Relaxed structures: InAs0.4375Sb0.5625/In0.75Al0.25Sb on InP0.125Sb0.875(001)

Each layer is strained to the substrate's lattice, and an alloy is one quasirandom cell.

Bulk InAs0.4375Sb0.5625, strained in its (001) plane (7 As, 16 In and 9 Sb atoms), relaxed in r2SCAN+rVV10:
32
Lattice="9.1174 0 0 0 9.1174 0 0 0 12.3943" pbc="T T T"
In 0.025 4.555 0.59
In 0.098 0.011 0.667
In 4.545 4.442 0.69
In 4.453 0.109 0.764
As 2.243 0.044 2.255
Sb 6.865 0.035 2.267
Sb 2.25 4.532 2.278
Sb 6.875 4.521 2.273
In 2.272 6.946 3.734
In 2.178 2.187 3.845
In 6.838 6.842 3.874
In 6.955 2.272 3.982
Sb 4.515 2.263 5.446
Sb 4.501 6.855 5.449
As 0.061 2.261 5.454
Sb 0.051 6.852 5.452
In 0.102 0.104 7.004
In 0.115 4.451 6.979
In 4.447 0.004 7.111
In 4.435 4.554 7.082
As 2.239 0.029 8.593
Sb 6.867 0.03 8.562
As 2.24 4.528 8.588
Sb 6.866 4.526 8.563
In 2.181 6.836 9.983
In 2.265 2.279 10.075
In 6.956 6.85 10.148
In 6.839 2.263 10.242
As 0.041 2.266 11.589
As 4.508 2.257 11.579
As 0.058 6.856 11.598
Sb 4.523 6.85 11.594

Bulk In0.75Al0.25Sb, strained in its (001) plane (4 Al, 12 In and 16 Sb atoms), relaxed in r2SCAN+rVV10:
32
Lattice="9.1174 0 0 0 9.1174 0 0 0 12.8276" pbc="T T T"
In 4.572 0.018 0.775
In 9.104 0.022 0.772
Al 4.575 4.541 0.782
In 9.106 4.54 0.779
Sb 2.378 4.547 2.327
Sb 6.742 4.558 2.35
Sb 2.289 0.008 2.404
Sb 6.829 0 2.427
In 2.333 2.298 4.027
In 6.786 2.298 4.032
In 2.333 6.817 4.031
In 6.788 6.818 4.036
Sb 0.001 2.288 5.588
Sb 9.111 6.828 5.611
Sb 4.559 2.28 5.767
Sb 4.571 6.837 5.788
Al 4.574 0.013 7.245
In 9.098 0.012 7.243
Al 4.575 4.544 7.24
In 9.098 4.545 7.239
Sb 2.365 4.557 8.742
Sb 2.373 0 8.767
Sb 6.74 0.087 8.842
Sb 6.75 4.474 8.819
In 2.319 2.292 10.406
Al 6.79 2.296 10.398
In 2.326 6.824 10.4
In 6.794 6.827 10.395
Sb 9.027 2.283 11.902
Sb 4.644 2.367 12.024
Sb 0.001 6.839 11.98
Sb 4.562 6.75 12.102

A superlattice of the two layers (5 Al, 9 As, 43 In and 39 Sb atoms), relaxed in r2SCAN:
96
Lattice="9.1174 0 0 0 9.1174 0 0 0 37.8423" pbc="T T T"
In 4.567 4.533 0.74
In 9.111 4.567 0.694
In 0.084 9.112 0.744
In 4.466 0.023 0.822
As 2.248 0.025 2.304
Sb 6.862 0.012 2.346
Sb 2.261 4.546 2.319
Sb 6.86 4.54 2.369
In 2.265 6.943 3.8
In 2.199 2.189 3.874
In 6.944 2.266 4.033
In 6.842 6.844 3.972
As 0.07 2.26 5.474
Sb 4.514 2.261 5.496
Sb 0.058 6.849 5.521
Sb 4.493 6.855 5.509
In 0.106 0.113 7.038
In 0.117 4.439 7.017
In 4.429 4.551 7.125
In 4.44 0.006 7.152
As 2.236 0.031 8.621
Sb 6.866 0.033 8.585
As 2.236 4.525 8.621
Sb 6.866 4.526 8.592
In 2.183 6.84 10.001
In 2.262 2.275 10.092
In 6.961 6.854 10.167
In 6.842 2.262 10.26
As 0.046 2.257 11.598
As 4.503 2.255 11.578
As 0.065 6.867 11.609
Sb 4.521 6.852 11.603
In 0.037 4.555 12.964
In 0.105 0.013 13.081
In 4.527 4.435 13.074
In 4.439 0.114 13.153
Sb 6.85 0.041 14.639
Sb 6.878 4.514 14.605
As 2.252 0.049 14.677
Sb 2.242 4.529 14.67
In 2.287 6.937 16.133
In 6.823 6.825 16.19
In 2.174 2.201 16.262
In 6.957 2.288 16.324
As 0.024 2.26 17.836
Sb 4.547 2.348 17.823
Sb 4.539 6.768 17.821
Sb 0.013 6.858 17.777
In 0.028 4.481 19.32
Al 4.533 4.555 19.337
In 4.562 0.002 19.371
In 0.001 0.077 19.358
Sb 6.747 4.548 20.85
Sb 2.375 4.555 20.912
Sb 2.288 0.001 20.994
Sb 6.834 0.013 20.985
In 6.802 6.803 22.548
In 2.343 2.298 22.588
In 6.776 2.316 22.569
In 2.322 6.817 22.605
Sb 9.113 2.294 24.117
Sb 9.097 6.826 24.157
Sb 4.566 2.284 24.31
Sb 4.589 6.835 24.308
Al 4.581 0.009 25.761
In 9.093 0.019 25.765
In 9.095 4.542 25.771
Al 4.58 4.551 25.759
Sb 2.371 4.559 27.248
Sb 2.377 -0.001 27.272
Sb 6.745 4.473 27.333
Sb 6.736 0.086 27.355
In 2.329 2.295 28.902
Al 6.786 2.294 28.896
In 2.339 6.821 28.9
In 6.787 6.826 28.893
Sb 9.028 2.286 30.374
Sb 0.001 6.834 30.448
Sb 4.651 2.369 30.521
Sb 4.567 6.749 30.606
In 9.103 0.019 32.047
In 4.573 0.023 32.091
Al 4.588 4.537 32.108
In 9.09 4.542 32.069
Sb 2.36 4.539 33.598
Sb 2.27 0.015 33.681
Sb 6.759 4.56 33.681
Sb 6.848 9.113 33.712
In 2.291 2.302 35.3
In 6.828 2.274 35.332
In 2.309 6.812 35.273
In 6.811 6.841 35.348
Sb 0.014 2.277 36.934
Sb 0.025 6.842 36.913
Sb 4.546 2.257 36.964
Sb 4.535 6.856 36.999
